Relaxed crystal structures

Li3CuS2 (P-4m2), relaxed in HSE06:
{"group": "P-4m2", "cell": {"a": 3.977, "c": 5.6}, "sites": [["Cu", "1a", 0, 0, 0], ["Li", "1b", 0.5, 0.5, 0], ["Li", "1c", 0.5, 0.5, 0.5], ["Li", "1d", 0, 0, 0.5], ["S", "2g", 0, 0.5, 0.2474]]}

KLiS (P4/nmm), relaxed in HSE06:
{"group": "P4/nmm", "origin": 2, "cell": {"a": 4.309, "c": 6.961}, "sites": [["Li", "2a", 0.75, 0.25, 0], ["K", "2c", 0.25, 0.25, 0.6607], ["S", "2c", 0.25, 0.25, 0.187]]}

Li2MgS2 (P-3m1), relaxed in HSE06:
{"group": "P-3m1", "cell": {"a": 3.838, "c": 6.255}, "sites": [["Mg", "1a", 0, 0, 0], ["S", "2d", "1/3", "2/3", 0.2336], ["Li", "2d", "1/3", "2/3", 0.6305]]}

Li4MgSeS2 (R-3m), relaxed in HSE06:
{"group": "R-3m", "cell": {"a": 3.961, "c": 29.066}, "sites": [["Mg", "3a", 0, 0, 0], ["Se", "3b", 0, 0, 0.5], ["S", "6c", 0, 0, 0.2841], ["Li", "6c", 0, 0, 0.4106], ["Li", "6c", 0, 0, 0.1989]]}

Li4MgSeS2 (I-4m2), relaxed in HSE06:
{"group": "I-4m2", "cell": {"a": 4.046, "c": 17.592}, "sites": [["Mg", "2a", 0, 0, 0], ["Se", "2d", 0, 0.5, 0.75], ["S", "4f", 0, 0.5, 0.0838], ["Li", "4e", 0, 0, 0.1697], ["Li", "4e", 0, 0, 0.3435]]}

Li4CaSeS2 (R-3m), relaxed in HSE06:
{"group": "R-3m", "cell": {"a": 4.082, "c": 30.108}, "sites": [["Ca", "3a", 0, 0, 0], ["Se", "3b", 0, 0, 0.5], ["S", "6c", 0, 0, 0.2789], ["Li", "6c", 0, 0, 0.4144], ["Li", "6c", 0, 0, 0.1969]]}

Li4SrTeS2 (R-3m), relaxed in HSE06:
{"group": "R-3m", "cell": {"a": 4.288, "c": 31.635}, "sites": [["Sr", "3a", 0, 0, 0], ["Te", "3b", 0, 0, 0.5], ["S", "6c", 0, 0, 0.2786], ["Li", "6c", 0, 0, 0.4126], ["Li", "6c", 0, 0, 0.2009]]}

Li4ZnSeS2 (I-4m2), relaxed in r2SCAN:
{"group": "I-4m2", "cell": {"a": 4.013, "c": 17.1}, "sites": [["Zn", "2a", 0, 0, 0], ["Se", "2d", 0, 0.5, 0.75], ["S", "4f", 0, 0.5, 0.0779], ["Li", "4e", 0, 0, 0.1666], ["Li", "4e", 0, 0, 0.3466]]}

Li2CdS2 (P-3m1), relaxed in r2SCAN:
{"group": "P-3m1", "cell": {"a": 3.96, "c": 6.374}, "sites": [["Cd", "1a", 0, 0, 0], ["S", "2d", "1/3", "2/3", 0.2429], ["Li", "2d", "1/3", "2/3", 0.6326]]}

Li4MgSeS2 (R3m), relaxed in HSE06:
{"group": "R3m", "cell": {"a": 3.962, "c": 29.066}, "sites": [["Mg", "3a", 0, 0, 0], ["Se", "3a", 0, 0, 0.7194], ["S", "3a", 0, 0, 0.5037], ["S", "3a", 0, 0, 0.2837], ["Li", "3a", 0, 0, 0.419], ["Li", "3a", 0, 0, 0.8093], ["Li", "3a", 0, 0, 0.5888], ["Li", "3a", 0, 0, 0.1991]]}

LiCuS (Cmme), relaxed in HSE06:
{"group": "Cmme", "cell": {"a": 6.475, "b": 5.742, "c": 5.59}, "sites": [["Li", "4a", 0.25, 0, 0], ["Cu", "4d", 0, 0, 0.5], ["S", "4g", 0, 0.25, 0.2089]]}

Li3SbS4 (I-42m), relaxed in HSE06:
{"group": "I-42m", "cell": {"a": 5.649, "c": 10.922}, "sites": [["Sb", "2a", 0, 0, 0], ["Li", "2b", 0, 0, 0.5], ["Li", "4d", 0, 0.5, 0.25], ["S", "8i", 0.2383, 0.2383, 0.1249]]}
